Relaxed structures from a DFT study of Nb on B's site in free-standing monolayer h-BN

They can include metastable forms and reference structures, such as a clean host or a free molecule. Learned potentials proposed many of the starting structures, and made any amorphous part.

A slab (B80N81Nb, net moment 2 μB), relaxed in HSE06:
162
Lattice="22.4557 0 0 -11.2278 19.4472 0 0 0 16" pbc="T T F"
B -4.991 8.643 6.944
B -2.496 8.645 6.93
B 0 8.645 6.927
B 2.496 8.645 6.93
B 4.991 8.643 6.944
N -4.991 10.084 6.918
N -2.496 10.085 6.892
N 0 10.085 6.884
N 2.496 10.085 6.892
N 4.991 10.084 6.919
B -6.238 10.803 6.94
B -3.744 10.805 6.899
B -1.248 10.806 6.879
B 1.248 10.806 6.879
B 3.744 10.805 6.9
B 6.238 10.803 6.941
N -3.743 12.246 6.899
N -1.248 12.247 6.872
N 1.248 12.247 6.872
N 3.744 12.246 6.9
B -4.991 12.965 6.938
B -2.496 12.967 6.89
B 0 12.967 6.875
B 2.496 12.967 6.891
B 4.991 12.966 6.939
N -2.496 14.408 6.909
N 0 14.408 6.889
N 2.496 14.408 6.91
B -1.248 15.128 6.91
B 1.248 15.128 6.91
N -1.248 16.568 6.938
N 1.248 16.568 6.938
B 0 17.288 6.949
B 9.98 0.001 7.001
B 12.476 0.001 7.001
N 9.978 1.441 7.018
N 12.477 1.441 7.019
B 8.729 2.16 7.05
B 11.228 2.16 7.016
N 8.731 3.601 7.043
N 11.228 3.601 7.015
N 13.725 3.601 7.043
B 9.979 4.32 7.017
B 12.476 4.32 7.017
N 7.484 5.76 7.022
N 9.98 5.76 7
N 12.476 5.76 7
N 14.972 5.76 7.023
B -3.745 6.486 7.029
B -1.249 6.488 7.047
B 1.249 6.488 7.046
B 3.745 6.486 7.029
B 6.236 6.48 7.012
B 8.732 6.48 6.997
B 11.228 6.48 6.991
B 13.724 6.48 6.997
B 16.219 6.48 7.013
N -3.744 7.925 6.956
N -1.248 7.926 6.953
N 1.248 7.926 6.954
N 3.744 7.924 6.957
N 6.237 7.921 6.966
N 8.732 7.921 6.976
N 11.228 7.921 6.982
N 13.723 7.921 6.976
N 16.218 7.921 6.966
B 7.485 8.642 6.964
B 9.98 8.641 6.981
B 12.475 8.641 6.981
B 14.97 8.642 6.963
N 7.486 10.083 6.958
N 9.981 10.082 6.994
N 12.475 10.082 6.994
N 14.97 10.083 6.957
B 8.734 10.803 6.992
B 11.228 10.802 7.02
B 13.722 10.803 6.991
N -6.238 12.243 6.955
N 6.238 12.243 6.956
N 8.734 12.244 7.034
N 13.722 12.243 7.033
B -7.484 12.96 7.019
B 7.485 12.961 7.02
N -4.991 14.406 6.971
N 4.991 14.406 6.972
B -3.744 15.127 6.956
B 3.744 15.127 6.956
N -3.744 16.568 6.994
N 3.744 16.568 6.995
B -2.496 17.288 6.979
B 2.496 17.288 6.979
N -2.496 18.729 7.011
N 0 18.729 6.978
N 2.496 18.729 7.012
B 7.484 0.001 7.075
B 14.971 0.001 7.075
N 7.48 1.441 7.094
N 14.976 1.441 7.095
B 13.727 2.16 7.05
N 6.235 3.601 7.131
N 16.221 3.601 7.132
B 7.483 4.32 7.063
B 14.973 4.32 7.063
N -2.498 5.77 7.085
N 0 5.772 7.113
N 2.498 5.77 7.085
N 4.989 5.76 7.058
N 17.467 5.76 7.058
N 11.228 12.242 7.084
B 9.982 12.963 7.115
B 12.474 12.963 7.114
N -7.482 14.398 7.079
N 7.483 14.398 7.08
B -6.237 15.124 7.056
B 6.238 15.125 7.057
N -6.236 16.565 7.128
N 6.237 16.565 7.129
B -4.99 17.287 7.08
B 4.991 17.287 7.081
N -4.989 18.728 7.125
N 4.99 18.728 7.125
B 6.231 2.161 7.167
B 16.225 2.161 7.167
B -2.502 4.339 7.237
B 2.502 4.338 7.237
B 4.987 4.319 7.15
B 17.469 4.32 7.151
N 9.982 14.4 7.238
N 12.474 14.4 7.237
B 8.726 15.109 7.218
B 13.73 15.109 7.217
B 4.997 0 7.259
B 17.459 0 7.259
N 4.983 1.442 7.284
N 17.472 1.442 7.284
N 3.741 3.602 7.271
N 18.715 3.602 7.272
B 0 4.345 7.301
B -7.477 17.279 7.296
B 7.477 17.279 7.296
B 3.733 2.16 7.404
B 18.722 2.161 7.405
N -1.259 3.639 7.385
N 1.259 3.638 7.385
B 11.228 15.12 7.368
N -8.715 16.536 7.361
N 8.716 16.537 7.362
N -7.467 18.724 7.384
N 7.467 18.724 7.384
N 11.228 16.547 7.643
N 2.491 1.449 7.67
N 19.964 1.45 7.67
B -1.258 2.244 7.744
B 1.258 2.243 7.743
B -9.932 17.229 7.693
B 9.933 17.231 7.691
B -8.689 19.428 7.697
B 8.69 19.428 7.696
N 9.819 18.612 8.049
N -9.817 18.61 8.054
N -0.001 1.692 8.167
Nb 11.229 19.435 9.128

A slab (B80N81Nb, charge -1, net moment 3 μB), relaxed in r2SCAN+rVV10:
162
Lattice="22.4948 0 0 -11.2474 19.4811 0 0 0 16" pbc="T T F"
B 0 8.655 6.844
N -2.499 10.101 6.811
N 0 10.1 6.795
N 2.5 10.101 6.812
B -3.749 10.822 6.824
B -1.25 10.821 6.789
B 1.25 10.821 6.789
B 3.75 10.822 6.824
N -3.75 12.266 6.815
N -1.25 12.266 6.771
N 1.25 12.266 6.77
N 3.75 12.266 6.811
B -2.5 12.988 6.792
B 0 12.987 6.768
B 2.501 12.988 6.789
N -2.5 14.431 6.8
N 0 14.431 6.771
N 2.5 14.431 6.795
B -1.251 15.153 6.793
B 1.251 15.153 6.789
B 3.752 15.153 6.843
N -1.25 16.595 6.816
N 1.25 16.595 6.811
B 0 17.317 6.825
B 9.996 -0.001 6.889
B 12.499 -0.001 6.884
N 9.997 1.443 6.919
N 12.499 1.443 6.914
B 11.248 2.163 6.922
N 11.248 3.607 6.938
B 12.499 4.327 6.948
N 12.498 5.772 6.947
B 11.248 6.494 6.948
B 13.749 6.493 6.947
N -3.749 7.936 6.887
N -1.249 7.936 6.872
N 1.25 7.936 6.874
N 3.75 7.936 6.892
N 6.248 7.935 6.918
N 8.748 7.937 6.941
N 11.248 7.937 6.949
N 13.747 7.937 6.937
N 16.247 7.935 6.912
B -4.997 8.657 6.883
B -2.498 8.656 6.854
B 2.499 8.655 6.857
B 4.998 8.657 6.887
B 7.497 8.659 6.924
B 12.498 8.661 6.949
B 14.998 8.659 6.92
N -4.999 10.101 6.856
N 4.999 10.101 6.857
N 7.499 10.102 6.917
N 14.996 10.102 6.916
B -6.249 10.824 6.887
B 6.249 10.824 6.887
N -6.249 12.266 6.894
N 6.249 12.266 6.891
B -5 12.989 6.861
B 5.001 12.989 6.855
N -4.999 14.431 6.881
N 5 14.43 6.872
B -3.752 15.153 6.852
N -3.749 16.595 6.882
N 3.75 16.595 6.871
B -2.502 17.317 6.862
B 2.502 17.317 6.853
N -2.499 18.76 6.897
N 0 18.76 6.857
N 2.5 18.76 6.887
B 7.495 -0.001 6.97
B 15 -0.001 6.957
N 7.495 1.442 7
N 15.001 1.442 6.987
B 8.743 2.162 6.962
B 13.753 2.162 6.952
N 8.746 3.607 6.97
N 13.749 3.607 6.962
N 16.249 3.606 7.049
B 7.493 4.326 6.999
B 9.996 4.327 6.952
B 15.002 4.326 6.989
N -2.5 5.775 7.004
N 0 5.775 7.022
N 2.501 5.775 7.011
N 4.997 5.769 6.997
N 7.497 5.771 6.97
N 9.997 5.772 6.951
N 14.998 5.771 6.961
N 17.499 5.769 6.987
B -3.746 6.491 6.958
B -1.248 6.49 6.963
B 1.249 6.49 6.966
B 3.747 6.491 6.965
B 6.244 6.49 6.96
B 8.746 6.493 6.952
B 16.251 6.49 6.952
B 9.998 8.661 6.951
N 9.998 10.103 6.968
N 12.497 10.103 6.967
B 8.749 10.828 6.958
B 11.248 10.829 6.996
B 13.746 10.829 6.958
N 8.75 12.269 6.995
N 13.745 12.269 6.996
B -7.499 12.991 6.967
B 7.499 12.99 6.963
N -7.496 14.428 7.016
N 7.497 14.428 7.008
B -6.251 15.155 6.974
B 6.251 15.154 6.964
N -6.246 16.593 7.032
N 6.246 16.593 7.02
B -5.002 17.317 6.975
B 5.003 17.317 6.962
N -4.995 18.759 7.018
N 4.996 18.759 7.003
B 6.238 2.16 7.087
B 16.258 2.16 7.073
N 6.247 3.606 7.062
B 4.99 4.321 7.085
B 17.505 4.321 7.073
N 11.248 12.268 7.058
B 10 12.999 7.082
B 12.495 12.999 7.083
N 4.996 1.443 7.203
N 17.499 1.442 7.188
N 3.748 3.605 7.2
N 18.748 3.605 7.188
B -2.497 4.332 7.153
B 0 4.332 7.205
B 2.498 4.332 7.162
N 9.999 14.433 7.197
N 12.496 14.433 7.199
B -8.744 15.152 7.165
B 8.745 15.152 7.159
B -7.495 17.315 7.214
B 7.495 17.315 7.203
B -6.247 19.478 7.167
B 6.247 19.478 7.153
B 3.732 2.155 7.337
B 18.763 2.155 7.324
N -1.258 3.63 7.285
N 1.259 3.63 7.29
B 11.247 15.171 7.334
N -8.733 16.576 7.295
N 8.733 16.576 7.288
N -7.474 18.756 7.297
N 7.475 18.756 7.284
N 2.505 1.447 7.607
N 19.989 1.446 7.597
N 11.247 16.588 7.604
B -1.243 2.213 7.652
B 1.243 2.213 7.657
B -9.953 17.298 7.66
B 9.952 17.297 7.654
B -8.709 19.451 7.661
B 8.708 19.452 7.651
N -0.001 1.65 8.037
N -9.819 18.656 8.042
N 9.817 18.656 8.034
Nb 22.49 0 9.232

A slab (B80N81Nb, charge -1, net moment 3 μB), relaxed in HSE06:
162
Lattice="22.4557 0 0 -11.2278 19.4472 0 0 0 16" pbc="T T F"
B -2.494 8.64 6.849
B 0 8.64 6.84
B 2.494 8.64 6.846
N -4.991 10.083 6.839
N -2.495 10.083 6.799
N 0 10.083 6.785
N 2.495 10.083 6.798
N 4.99 10.083 6.838
B -3.743 10.804 6.808
B -1.248 10.802 6.776
B 1.248 10.802 6.777
B 3.743 10.804 6.809
N -3.743 12.245 6.795
N -1.248 12.244 6.755
N 1.248 12.244 6.757
N 3.743 12.245 6.799
B -4.992 12.967 6.842
B -2.496 12.965 6.774
B 0 12.965 6.753
B 2.496 12.965 6.778
B 4.992 12.967 6.848
N -2.496 14.406 6.78
N 0 14.406 6.756
N 2.496 14.406 6.787
B -3.745 15.127 6.833
B -1.249 15.126 6.775
B 1.249 15.126 6.779
B 3.745 15.127 6.843
N -1.248 16.567 6.796
N 1.248 16.567 6.801
B -2.498 17.287 6.843
B 0 17.287 6.81
N 0 18.727 6.841
B 9.979 0 6.869
B 12.477 0 6.875
N 9.979 1.441 6.897
N 12.477 1.441 6.902
B 8.727 2.159 6.939
B 11.228 2.159 6.903
B 13.729 2.159 6.949
N 8.731 3.601 6.945
N 11.228 3.601 6.915
B 9.978 4.32 6.924
B 12.478 4.32 6.929
N 7.483 5.761 6.944
N 9.98 5.762 6.92
N 12.476 5.762 6.923
B 6.233 6.478 6.938
B 8.73 6.481 6.922
B 11.228 6.482 6.919
B 13.725 6.481 6.928
B 16.223 6.478 6.947
N -3.743 7.922 6.884
N -1.248 7.922 6.872
N 1.247 7.922 6.87
N 3.743 7.922 6.878
N 6.237 7.921 6.894
N 8.732 7.923 6.91
N 11.228 7.924 6.92
N 13.723 7.923 6.914
N 16.219 7.921 6.9
B -4.989 8.642 6.872
B 4.989 8.642 6.868
B 7.484 8.644 6.898
B 9.98 8.646 6.923
B 12.476 8.646 6.924
B 14.972 8.644 6.902
N 7.486 10.085 6.895
N 9.981 10.086 6.944
N 12.475 10.086 6.945
N 14.97 10.085 6.896
B -6.238 10.806 6.868
B 6.238 10.806 6.869
B 8.734 10.81 6.94
B 13.722 10.81 6.939
N -6.238 12.245 6.875
N 6.238 12.245 6.88
N -4.991 14.406 6.863
N 4.991 14.406 6.874
N -3.743 16.567 6.864
N 3.743 16.566 6.876
B 2.498 17.287 6.852
N -2.495 18.727 6.877
N 2.495 18.727 6.887
B 7.482 -0.001 6.953
B 14.974 -0.001 6.966
N 7.481 1.44 6.982
N 14.975 1.44 6.995
N 6.235 3.6 7.046
N 13.725 3.601 6.953
B 7.479 4.318 6.976
B 14.976 4.318 6.987
N -2.496 5.765 7.018
N 0 5.765 7.034
N 2.496 5.765 7.011
N 4.988 5.758 6.983
N 14.972 5.761 6.953
N 17.468 5.759 6.993
B -3.74 6.48 6.963
B -1.246 6.479 6.973
B 1.246 6.479 6.97
B 3.74 6.48 6.955
B 11.228 10.811 6.977
N 8.734 12.248 6.985
N 11.228 12.247 7.047
N 13.721 12.248 6.982
B -7.486 12.968 6.952
B 7.486 12.968 6.958
N -7.483 14.403 7.006
N 7.483 14.403 7.015
B -6.24 15.128 6.962
B 6.24 15.128 6.973
N -6.235 16.565 7.025
N 6.235 16.564 7.038
B -4.994 17.287 6.963
B 4.993 17.287 6.977
N -4.987 18.727 7.006
N 4.987 18.727 7.021
B 6.226 2.157 7.073
B 16.229 2.157 7.087
N 16.22 3.6 7.059
B 4.981 4.314 7.074
B 17.475 4.314 7.086
B 9.982 12.977 7.076
B 12.473 12.977 7.074
N 4.987 1.44 7.195
N 17.468 1.44 7.21
N 3.741 3.599 7.196
N 18.715 3.599 7.208
B -2.493 4.325 7.173
B 0 4.326 7.221
B 2.493 4.325 7.165
N 9.981 14.408 7.199
N 12.474 14.408 7.196
B -8.729 15.125 7.161
B 8.729 15.125 7.168
B -7.481 17.284 7.213
B 7.481 17.284 7.225
B -6.236 19.444 7.161
B 6.236 19.444 7.176
B 3.726 2.151 7.334
B 18.73 2.151 7.346
N -1.257 3.625 7.308
N 1.257 3.625 7.302
B 11.228 15.145 7.336
N -8.717 16.547 7.297
N 8.717 16.546 7.306
N -7.46 18.723 7.297
N 7.46 18.723 7.31
N 2.502 1.444 7.608
N 19.955 1.444 7.618
N 11.228 16.559 7.61
B -1.241 2.21 7.673
B 1.241 2.21 7.667
B -9.934 17.267 7.665
B 9.935 17.267 7.67
B -8.693 19.417 7.665
B 8.694 19.417 7.674
N 0.001 1.648 8.054
N -9.799 18.623 8.051
N 9.802 18.623 8.056
Nb 0.004 0 9.247

A slab (B80N81Nb, charge -2), relaxed in r2SCAN+rVV10:
162
Lattice="22.4948 0 0 -11.2474 19.4811 0 0 0 16" pbc="T T F"
N 0 10.104 6.841
B -1.25 10.825 6.842
B 1.251 10.825 6.843
N -1.25 12.269 6.843
N 1.251 12.269 6.844
N -3.749 7.938 6.925
N -1.25 7.941 6.911
N 1.251 7.941 6.912
N 3.75 7.938 6.927
N 16.248 7.933 6.95
B -4.999 8.657 6.919
B -2.5 8.66 6.892
B 0 8.661 6.883
B 2.5 8.66 6.893
B 4.999 8.657 6.922
N -4.999 10.1 6.893
N -2.5 10.103 6.854
N 2.501 10.103 6.856
N 5 10.101 6.896
N 7.499 10.098 6.946
N 14.997 10.098 6.943
B -6.249 10.821 6.923
B -3.75 10.824 6.871
B 3.75 10.824 6.873
B 6.249 10.821 6.926
N -6.248 12.263 6.943
N -3.75 12.268 6.877
N 3.751 12.268 6.88
N 6.249 12.263 6.947
B -5 12.988 6.927
B -2.5 12.99 6.87
B 0 12.991 6.851
B 2.501 12.99 6.872
B 5.001 12.989 6.931
N -2.501 14.433 6.901
N 0 14.434 6.878
N 2.501 14.433 6.903
B -1.25 15.155 6.906
B 1.251 15.155 6.906
N -1.251 16.597 6.946
N 1.251 16.597 6.946
B 9.996 0 7.024
B 12.499 0 7.024
N 9.995 1.442 7.043
N 12.5 1.442 7.043
B 11.248 2.162 7.038
N 11.248 3.605 7.032
B 9.996 4.325 7.031
B 12.499 4.325 7.031
N 7.496 5.768 7.026
N 9.997 5.768 7.007
N 12.498 5.768 7.006
N 15 5.768 7.025
B -3.749 6.496 7.008
B -1.25 6.5 7.014
B 1.251 6.5 7.015
B 3.749 6.496 7.009
B 6.245 6.489 7.007
B 8.746 6.489 6.999
B 11.248 6.489 6.994
B 13.749 6.489 6.997
B 16.25 6.489 7.005
N 6.248 7.933 6.953
N 8.747 7.932 6.972
N 11.248 7.932 6.979
N 13.748 7.932 6.97
B 7.498 8.654 6.954
B 9.998 8.654 6.976
B 12.498 8.654 6.975
B 14.998 8.654 6.951
N 9.998 10.097 6.987
N 12.497 10.097 6.986
B 8.749 10.82 6.984
B 11.248 10.819 7.014
B 13.747 10.82 6.982
N 8.749 12.262 7.029
N 13.746 12.262 7.027
B -7.497 12.982 7.015
B 7.498 12.982 7.018
N -5 14.431 6.972
N 5.001 14.431 6.975
B -3.751 15.154 6.959
B 3.752 15.154 6.961
N -3.751 16.597 7.009
N 3.752 16.597 7.011
B -2.502 17.318 6.995
B 0 17.318 6.961
B 2.502 17.318 6.996
N -2.502 18.761 7.035
N 0 18.761 6.998
N 2.502 18.761 7.036
B 7.494 0 7.105
B 15.001 0 7.105
N 7.49 1.443 7.123
N 15.005 1.443 7.124
B 8.742 2.162 7.074
B 13.753 2.162 7.074
N 8.745 3.605 7.061
N 13.751 3.605 7.061
N 16.252 3.606 7.15
B 7.493 4.325 7.077
B 15.003 4.325 7.076
N -2.501 5.781 7.062
N 0 5.786 7.084
N 2.501 5.781 7.062
N 4.996 5.768 7.052
N 17.5 5.768 7.051
N 11.248 12.26 7.078
B 9.999 12.984 7.111
B 12.496 12.984 7.111
N -7.495 14.421 7.085
N 7.495 14.421 7.087
B -6.249 15.151 7.068
B 6.25 15.151 7.07
B -5.001 17.317 7.106
B 5.002 17.317 7.107
B 6.236 2.162 7.196
B 16.26 2.162 7.196
N 6.243 3.606 7.15
B -2.501 4.346 7.239
B 2.501 4.346 7.239
B 4.991 4.324 7.161
B 17.505 4.325 7.161
N 9.998 14.421 7.236
N 12.497 14.421 7.236
B 8.742 15.135 7.228
B 13.754 15.135 7.226
N -6.248 16.593 7.151
N 6.249 16.593 7.153
N -5 18.76 7.158
N 5.001 18.76 7.159
B 4.999 -0.001 7.298
B 17.496 -0.001 7.299
N 4.987 1.444 7.317
N 17.508 1.444 7.318
N 3.744 3.608 7.288
N 18.752 3.609 7.289
B 0 4.357 7.301
B -7.494 17.31 7.325
B 7.495 17.31 7.326
B 3.728 2.162 7.436
B 18.767 2.163 7.437
N -1.258 3.652 7.401
N 1.258 3.652 7.4
B 11.248 15.143 7.368
N -8.732 16.562 7.376
N 8.732 16.562 7.377
N -7.485 18.757 7.423
N 7.485 18.757 7.424
N 11.248 16.568 7.637
N 2.486 1.455 7.708
N 20.009 1.455 7.709
B -9.956 17.257 7.701
B 9.957 17.258 7.7
B -8.718 19.462 7.734
B 8.719 19.463 7.734
B -1.25 2.265 7.82
B 1.25 2.265 7.819
N -9.853 18.639 8.055
N 9.855 18.64 8.053
N 0 1.751 8.3
Nb 11.247 19.462 9.159

A slab (B80N81Nb, charge -2, net moment 2 μB), relaxed in r2SCAN+rVV10:
162
Lattice="22.4948 0 0 -11.2474 19.4811 0 0 0 16" pbc="T T F"
N -2.5 10.1 6.816
N 0 10.1 6.803
N 2.5 10.1 6.816
B -3.749 10.822 6.827
B -1.25 10.821 6.795
B 1.25 10.821 6.795
B 3.75 10.822 6.827
N -3.75 12.266 6.817
N -1.25 12.266 6.776
N 1.25 12.266 6.775
N 3.75 12.266 6.816
B -2.5 12.988 6.795
B 0 12.987 6.772
B 2.501 12.988 6.795
N -2.5 14.431 6.803
N 0 14.431 6.776
N 2.5 14.431 6.803
B -1.251 15.153 6.795
B 1.251 15.153 6.795
N -1.25 16.595 6.817
N 1.25 16.595 6.817
B 0 17.317 6.827
B 9.996 0 6.886
B 12.499 0 6.886
N 9.996 1.443 6.913
N 12.499 1.443 6.912
B 11.248 2.163 6.916
N 11.248 3.607 6.929
B 9.996 4.328 6.94
B 12.499 4.328 6.94
N 9.997 5.772 6.937
N 12.498 5.772 6.937
B 8.746 6.493 6.94
B 11.248 6.494 6.934
B 13.749 6.493 6.939
N -3.749 7.936 6.895
N -1.25 7.936 6.885
N 1.25 7.936 6.885
N 3.749 7.936 6.895
N 6.248 7.935 6.912
N 8.748 7.937 6.928
N 11.248 7.937 6.936
N 13.747 7.937 6.928
N 16.247 7.935 6.912
B -4.998 8.657 6.886
B -2.499 8.656 6.863
B 0 8.655 6.855
B 2.499 8.656 6.863
B 4.998 8.657 6.886
B 7.497 8.659 6.915
B 9.997 8.66 6.939
B 12.498 8.66 6.939
B 14.998 8.659 6.915
N -4.999 10.101 6.856
N 4.999 10.101 6.856
N 7.499 10.102 6.912
N 14.996 10.102 6.912
B -6.249 10.824 6.886
B 6.249 10.824 6.886
N -6.249 12.266 6.895
N 6.249 12.266 6.895
B -5 12.989 6.863
B 5.001 12.989 6.863
N -4.999 14.431 6.886
N 5 14.431 6.885
B -3.751 15.153 6.856
B 3.752 15.153 6.855
N -3.75 16.595 6.886
N 3.75 16.595 6.885
B -2.502 17.317 6.863
B 2.502 17.317 6.863
N -2.5 18.76 6.896
N 0 18.76 6.857
N 2.5 18.76 6.896
B 7.495 -0.001 6.971
B 15 -0.001 6.97
N 7.495 1.443 6.998
N 15 1.443 6.997
B 8.743 2.163 6.955
B 13.752 2.163 6.955
N 8.746 3.607 6.961
N 13.749 3.607 6.96
B 7.493 4.326 6.991
B 15.002 4.326 6.991
N -2.501 5.775 7.023
N 0 5.775 7.042
N 2.501 5.775 7.023
N 4.997 5.769 6.997
N 7.497 5.771 6.96
N 14.998 5.771 6.96
N 17.498 5.769 6.997
B -3.747 6.491 6.97
B -1.249 6.491 6.981
B 1.249 6.491 6.981
B 3.747 6.491 6.97
B 6.245 6.49 6.955
B 16.251 6.49 6.954
N 9.998 10.103 6.96
N 12.497 10.103 6.96
B 8.749 10.828 6.954
B 11.248 10.829 6.991
B 13.746 10.828 6.954
N 8.75 12.269 6.997
N 13.745 12.269 6.997
B -7.499 12.99 6.97
B 7.499 12.99 6.97
N -7.496 14.428 7.023
N 7.497 14.428 7.023
B -6.25 15.154 6.982
B 6.251 15.154 6.981
N -6.246 16.593 7.043
N 6.246 16.593 7.042
B -5.002 17.317 6.982
B 5.002 17.317 6.981
N -4.996 18.759 7.024
N 4.996 18.759 7.023
B 6.239 2.161 7.085
B 16.256 2.161 7.085
N 6.247 3.606 7.058
N 16.249 3.606 7.058
B 4.991 4.322 7.085
B 17.504 4.322 7.084
N 11.248 12.268 7.058
B 10 12.998 7.084
B 12.495 12.998 7.084
N 4.997 1.443 7.203
N 17.499 1.443 7.203
N 3.748 3.605 7.203
N 18.747 3.606 7.203
B -2.498 4.333 7.172
B 0 4.334 7.223
B 2.498 4.332 7.172
N 9.999 14.433 7.202
N 12.496 14.432 7.203
B -8.744 15.151 7.172
B 8.745 15.151 7.172
B -7.494 17.314 7.224
B 7.495 17.314 7.223
B -6.246 19.478 7.173
B 6.246 19.478 7.172
B 3.735 2.156 7.336
B 18.761 2.156 7.335
N -1.258 3.629 7.303
N 1.258 3.629 7.304
B 11.248 15.169 7.335
N -8.733 16.576 7.304
N 8.734 16.577 7.303
N -7.475 18.756 7.305
N 7.475 18.756 7.303
N 2.506 1.446 7.6
N 19.989 1.447 7.6
N 11.248 16.588 7.6
B -1.245 2.21 7.653
B 1.245 2.21 7.653
B -9.956 17.297 7.653
B 9.956 17.298 7.653
B -8.711 19.454 7.654
B 8.711 19.454 7.653
N 0 1.636 8.022
N -9.831 18.663 8.023
N 9.831 18.663 8.022
Nb 0 0 9.228

A slab (B80N81Nb, charge -2, net moment 2 μB), relaxed in HSE06:
162
Lattice="22.4557 0 0 -11.2278 19.4472 0 0 0 16" pbc="T T F"
B -2.495 8.64 6.844
B 0 8.639 6.835
B 2.495 8.64 6.849
N -4.991 10.083 6.844
N -2.495 10.083 6.799
N 0 10.082 6.785
N 2.496 10.083 6.803
B -3.744 10.803 6.813
B -1.248 10.802 6.779
B 1.248 10.802 6.781
B 3.744 10.803 6.818
N -3.743 12.245 6.803
N -1.248 12.244 6.762
N 1.248 12.244 6.763
N 3.744 12.244 6.806
B -2.497 12.965 6.783
B 0 12.965 6.761
B 2.497 12.965 6.784
N -2.496 14.406 6.793
N 0 14.406 6.767
N 2.496 14.406 6.792
B -3.746 15.127 6.846
B -1.249 15.127 6.789
B 1.249 15.127 6.788
B 3.746 15.127 6.844
N -1.248 16.567 6.814
N 1.248 16.567 6.812
B 0 17.288 6.827
B 9.979 0.001 6.894
B 12.477 0.001 6.891
N 9.979 1.441 6.926
N 12.477 1.441 6.923
B 11.228 2.161 6.931
N 11.228 3.601 6.948
B 13.725 6.481 6.95
N -3.743 7.922 6.879
N -1.247 7.921 6.863
N 1.248 7.921 6.866
N 3.743 7.922 6.886
N 6.237 7.921 6.917
N 8.733 7.923 6.943
N 13.723 7.923 6.936
N 16.219 7.921 6.907
B -4.99 8.641 6.875
B 4.991 8.641 6.883
B 7.485 8.643 6.924
B 12.476 8.645 6.949
B 14.971 8.643 6.915
N 4.991 10.083 6.851
N 7.486 10.085 6.915
N 14.97 10.085 6.908
B -6.239 10.805 6.877
B 6.24 10.805 6.883
N -6.238 12.245 6.883
N 6.239 12.245 6.887
B -4.993 12.966 6.85
B 4.993 12.966 6.853
N -4.991 14.406 6.873
N 4.991 14.406 6.872
N -3.743 16.567 6.879
N 3.744 16.567 6.874
B -2.498 17.288 6.862
B 2.498 17.288 6.858
N -2.495 18.727 6.899
N 0 18.727 6.862
N 2.496 18.727 6.894
B 7.482 0 6.973
B 14.974 0 6.965
N 7.481 1.44 7.005
N 14.975 1.44 6.997
B 8.728 2.16 6.969
B 13.728 2.16 6.962
N 8.731 3.601 6.979
N 13.725 3.601 6.971
B 7.481 4.319 7.005
B 9.979 4.321 6.96
B 12.477 4.321 6.956
B 14.975 4.319 6.995
N -2.496 5.764 7.002
N 0 5.764 7.019
N 2.497 5.764 7.007
N 4.988 5.759 6.997
N 7.484 5.761 6.975
N 9.98 5.762 6.958
N 12.476 5.762 6.954
N 14.972 5.761 6.965
N 17.468 5.758 6.987
B -3.741 6.479 6.954
B -1.247 6.478 6.959
B 1.247 6.478 6.962
B 3.741 6.479 6.962
B 6.235 6.478 6.961
B 8.732 6.481 6.957
B 11.228 6.482 6.953
B 16.221 6.478 6.951
N 11.228 7.924 6.953
B 9.981 8.645 6.953
N 9.981 10.086 6.967
N 12.475 10.086 6.964
B 8.735 10.809 6.957
B 11.228 10.81 6.994
B 13.721 10.809 6.952
N 8.735 12.248 6.993
N 13.721 12.248 6.99
B -7.487 12.968 6.959
B 7.487 12.968 6.961
N -7.484 14.403 7.009
N 7.484 14.403 7.01
B -6.24 15.128 6.968
B 6.241 15.128 6.967
N -6.235 16.565 7.03
N 6.236 16.565 7.026
B -4.994 17.288 6.974
B 4.994 17.288 6.969
N -4.987 18.727 7.019
N 4.987 18.727 7.012
B 6.227 2.157 7.09
B 16.229 2.157 7.081
N 6.235 3.6 7.066
N 16.221 3.6 7.056
B 4.982 4.314 7.086
B 17.474 4.314 7.077
N 11.228 12.248 7.055
B 9.983 12.976 7.08
B 12.473 12.976 7.078
N 4.987 1.44 7.203
N 17.469 1.44 7.195
N 3.741 3.598 7.199
N 18.715 3.598 7.191
B -2.494 4.324 7.155
B 0 4.325 7.205
B 2.494 4.324 7.16
N 9.982 14.409 7.195
N 12.474 14.409 7.194
B -8.73 15.125 7.161
B 8.73 15.125 7.161
B -7.482 17.285 7.213
B 7.482 17.285 7.21
B -6.236 19.445 7.168
B 6.236 19.445 7.161
B 3.726 2.151 7.336
B 18.73 2.151 7.329
N -1.256 3.623 7.288
N 1.256 3.623 7.291
B 11.228 15.145 7.331
N -8.718 16.547 7.295
N 8.718 16.547 7.293
N -7.462 18.723 7.297
N 7.462 18.723 7.293
N 2.5 1.444 7.604
N 19.955 1.444 7.6
N 11.228 16.56 7.603
B -1.241 2.21 7.656
B 1.241 2.21 7.658
B -9.935 17.268 7.66
B 9.935 17.268 7.659
B -8.694 19.417 7.661
B 8.694 19.417 7.658
N -0.001 1.648 8.044
N -9.803 18.624 8.045
N 9.802 18.624 8.044
Nb -0.001 0.002 9.239
